Relaxed structures: I4/mmm BaO2(001) on F-43m GaN(110)

5 cells of BaO2(001) on 5 of GaN(110), with [110] along [1-1-2]; the film is strained by +4.4% and −4.7% in the plane and +0.3% along its normal. The learned potential PET-MAD placed the film on the substrate, for up to three pairs of terminations. DFT then relaxed up to 6 Å on each side of the interface, with the rest of the substrate held and the rest of the film rigid, and the same atoms of each slab alone.

The interface (30 Ba, 60 Ga, 60 N and 60 O atoms), relaxed in r2SCAN+rVV10:
210
Lattice="3.1795 4.4965 0 -9.5386 8.993 0 0 0 51.84" pbc="T T F"
N -3.177 3.362 6.783
N 0.003 3.362 6.783
N -6.356 7.858 6.783
N -3.177 7.858 6.783
N -6.356 12.355 6.783
Ga -1.588 2.466 7.011
Ga 1.592 2.466 7.011
Ga -4.767 6.962 7.011
Ga -1.588 6.962 7.011
Ga -4.767 11.459 7.011
Ga 0.002 0.015 8.34
Ga -3.177 4.512 8.34
Ga 0.002 4.512 8.34
Ga -6.357 9.008 8.34
Ga -3.177 9.008 8.34
N -4.768 5.612 8.38
N -1.588 5.612 8.38
N 1.591 5.612 8.38
N -7.947 10.109 8.38
N -4.768 10.109 8.38
Ga -1.589 2.258 9.992
Ga 1.591 2.258 9.992
N -3.179 3.382 9.965
N 0.001 3.382 9.965
Ga -4.768 6.754 9.992
Ga -1.589 6.754 9.992
N -6.358 7.878 9.965
N -3.179 7.878 9.965
Ga -4.768 11.251 9.992
N -6.358 12.375 9.965
Ga 0 0 11.558
Ga -3.179 4.497 11.558
Ga 0 4.497 11.558
N -4.769 5.621 11.558
N -1.59 5.621 11.558
N 1.59 5.621 11.558
Ga -6.359 8.993 11.558
Ga -3.179 8.993 11.558
N -7.949 10.117 11.558
N -4.769 10.117 11.558
Ga -1.59 2.248 13.148
Ga 1.59 2.248 13.148
N -3.179 3.372 13.148
N 0 3.372 13.148
Ga -4.769 6.745 13.148
Ga -1.59 6.745 13.148
N -6.359 7.869 13.148
N -3.179 7.869 13.148
Ga -4.769 11.241 13.148
N -6.359 12.365 13.148
Ga 0 0 14.738
Ga -3.179 4.497 14.738
Ga 0 4.497 14.738
N -4.769 5.621 14.738
N -1.59 5.621 14.738
N 1.59 5.621 14.738
Ga -6.359 8.993 14.738
Ga -3.179 8.993 14.738
N -7.949 10.117 14.738
N -4.769 10.117 14.738
Ga -1.59 2.248 16.327
Ga 1.59 2.248 16.327
N -3.179 3.372 16.327
N 0 3.372 16.327
Ga -4.769 6.745 16.327
Ga -1.59 6.745 16.327
N -6.359 7.869 16.327
N -3.179 7.869 16.327
Ga -4.769 11.241 16.327
N -6.359 12.365 16.327
Ga 0 0 17.917
Ga -3.179 4.497 17.917
Ga 0 4.497 17.917
N -4.769 5.621 17.917
N -1.59 5.621 17.917
N 1.59 5.621 17.917
Ga -6.359 8.993 17.917
Ga -3.179 8.993 17.917
N -7.949 10.117 17.917
N -4.769 10.117 17.917
Ga -1.594 2.251 19.495
N -3.174 3.387 19.51
N 0 3.359 19.485
Ga -4.768 6.756 19.511
Ga -1.59 6.766 19.497
N -6.367 7.864 19.513
N -3.176 7.885 19.516
Ga -7.952 11.217 19.513
Ga -4.77 11.223 19.522
N -6.367 12.34 19.486
Ga -0.004 4.508 21.026
Ga -6.375 13.46 21.049
Ga -3.171 4.549 21.07
N 1.585 5.62 21.069
N -4.761 5.66 21.113
N -1.574 5.661 21.087
Ga -6.371 8.966 21.122
Ga -3.171 9.02 21.111
N -7.969 10.082 21.091
N -4.783 10.101 21.111
N 0.003 3.329 22.612
N -6.383 12.272 22.634
Ga -1.601 2.277 22.675
N -3.155 3.431 22.695
Ga -4.762 6.806 22.742
Ga -1.574 6.839 22.693
N -6.395 7.84 22.737
N -3.164 7.923 22.73
Ga -7.968 11.179 22.722
Ga -4.781 11.176 22.765
Ga 0.009 4.708 23.895
Ga -0.044 0.124 23.952
Ga -3.137 4.806 24.064
N 1.588 5.584 24.191
N -1.513 5.672 24.23
N -4.736 5.703 24.319
Ga -6.419 9.052 24.268
Ga -3.155 9.17 24.262
N -8.025 10.055 24.294
N -4.823 10.076 24.343
O -2.882 8.231 25.94
O -6.697 7.981 25.984
O 2.17 3.068 26.48
O -2.366 5.281 26.645
O -1.645 2.017 26.658
Ba -4.562 6.72 27.041
Ba -5.171 10.706 27.035
Ba 0.578 0.827 27.145
O -3.072 9.037 27.18
Ba -0.081 4.262 27.34
Ba -0.733 7.608 27.272
O -6.624 8.47 27.402
O -7.258 12.092 27.965
O -1.584 2.092 28.143
O -2.514 5.333 28.12
O -0.029 4.279 29.907
O -4.603 6.882 29.884
O -0.848 7.705 29.905
O -8.885 9.656 29.891
O -5.115 10.501 29.878
Ba -1.656 1.973 30.65
Ba -2.334 5.507 30.634
Ba -7.368 11.895 30.595
Ba -6.749 8.27 30.653
Ba -2.954 9.117 30.683
O -0.08 4.204 31.373
O -4.531 6.902 31.373
O -0.716 7.801 31.373
O -8.982 9.6 31.373
O -5.167 10.499 31.373
O -1.669 1.956 33.298
O -2.305 5.553 33.298
O -6.757 8.251 33.298
O -2.941 9.15 33.298
O -7.393 11.848 33.298
Ba -0.08 4.205 34.044
Ba -4.531 6.903 34.044
Ba -0.716 7.802 34.044
Ba -8.982 9.601 34.044
Ba -5.167 10.5 34.044
O -1.67 1.956 34.79
O -2.305 5.553 34.79
O -6.757 8.251 34.79
O -2.941 9.15 34.79
O -7.393 11.848 34.79
O -0.08 4.204 36.716
O -4.531 6.902 36.716
O -0.716 7.802 36.716
O -8.982 9.6 36.716
O -5.167 10.499 36.716
Ba -1.669 1.956 37.462
Ba -2.305 5.554 37.462
Ba -6.757 8.252 37.462
Ba -2.941 9.151 37.462
Ba -7.393 11.849 37.462
O -0.08 4.204 38.208
O -4.531 6.902 38.208
O -0.716 7.801 38.208
O -8.982 9.6 38.208
O -5.167 10.499 38.208
O -1.669 1.956 40.133
O -2.305 5.553 40.133
O -6.757 8.251 40.133
O -2.941 9.15 40.133
O -7.393 11.848 40.133
Ba -0.085 4.195 40.867
Ba -4.536 6.893 40.867
Ba -0.721 7.792 40.867
Ba -8.988 9.591 40.867
Ba -5.172 10.49 40.867
O -1.671 1.955 41.613
O -2.307 5.552 41.613
O -6.759 8.25 41.613
O -2.943 9.15 41.613
O -7.395 11.848 41.613
O -0.084 4.197 43.515
O -4.535 6.895 43.515
O -0.72 7.795 43.515
O -8.987 9.593 43.515
O -5.171 10.492 43.515
Ba -1.678 1.938 44.249
Ba -2.314 5.535 44.249
Ba -6.765 8.233 44.249
Ba -2.949 9.132 44.249
Ba -7.401 11.83 44.249
O -0.086 4.191 45.009
O -4.537 6.889 45.009
O -0.722 7.788 45.009
O -8.989 9.587 45.009
O -5.173 10.486 45.009

The strained slab of I4/mmm BaO2(001) alone (30 Ba and 60 O atoms), relaxed in r2SCAN+rVV10:
90
Lattice="3.1795 4.4965 0 -9.5386 8.993 0 0 0 32" pbc="T T F"
O -1.682 1.989 6.73
O -2.318 5.586 6.731
O -6.769 8.284 6.731
O -2.954 9.183 6.731
O -7.405 11.882 6.731
Ba -0.093 4.235 7.503
Ba -4.544 6.933 7.503
Ba -0.729 7.833 7.503
Ba -8.996 9.631 7.503
Ba -5.18 10.531 7.503
O -1.681 1.992 8.221
O -2.317 5.589 8.221
O -6.768 8.287 8.221
O -2.953 9.185 8.221
O -7.404 11.884 8.221
O -0.09 4.244 10.142
O -4.542 6.941 10.142
O -0.726 7.841 10.142
O -8.993 9.639 10.142
O -5.177 10.539 10.142
Ba -1.682 1.991 10.879
Ba -2.318 5.588 10.879
Ba -6.769 8.286 10.879
Ba -2.954 9.186 10.879
Ba -7.405 11.884 10.879
O -0.089 4.244 11.62
O -4.541 6.942 11.62
O -0.725 7.841 11.62
O -8.992 9.64 11.62
O -5.177 10.539 11.62
O -1.679 1.996 13.546
O -2.315 5.594 13.546
O -6.766 8.291 13.546
O -2.951 9.191 13.546
O -7.402 11.889 13.546
Ba -0.09 4.245 14.292
Ba -4.541 6.943 14.292
Ba -0.725 7.842 14.292
Ba -8.992 9.641 14.292
Ba -5.177 10.54 14.292
O -1.679 1.996 15.038
O -2.315 5.593 15.038
O -6.766 8.291 15.038
O -2.951 9.19 15.038
O -7.402 11.888 15.038
O -0.089 4.245 16.964
O -4.541 6.943 16.964
O -0.725 7.842 16.964
O -8.992 9.64 16.964
O -5.177 10.54 16.964
Ba -1.679 1.997 17.709
Ba -2.315 5.594 17.709
Ba -6.766 8.292 17.709
Ba -2.951 9.191 17.709
Ba -7.402 11.889 17.709
O -0.089 4.244 18.455
O -4.541 6.942 18.455
O -0.725 7.841 18.455
O -8.992 9.64 18.455
O -5.177 10.539 18.455
O -1.679 1.996 20.381
O -2.315 5.594 20.381
O -6.766 8.291 20.381
O -2.951 9.191 20.381
O -7.402 11.889 20.381
Ba -0.095 4.235 21.114
Ba -4.546 6.933 21.114
Ba -0.731 7.832 21.114
Ba -8.997 9.631 21.114
Ba -5.182 10.53 21.114
O -1.681 1.996 21.861
O -2.317 5.593 21.861
O -6.769 8.291 21.861
O -2.953 9.19 21.861
O -7.404 11.888 21.861
O -0.094 4.238 23.763
O -4.545 6.936 23.763
O -0.73 7.835 23.763
O -8.996 9.633 23.763
O -5.181 10.533 23.763
Ba -1.687 1.978 24.497
Ba -2.323 5.575 24.497
Ba -6.775 8.273 24.497
Ba -2.959 9.173 24.497
Ba -7.411 11.871 24.497
O -0.096 4.231 25.257
O -4.547 6.929 25.257
O -0.732 7.828 25.257
O -8.998 9.627 25.257
O -5.183 10.526 25.257
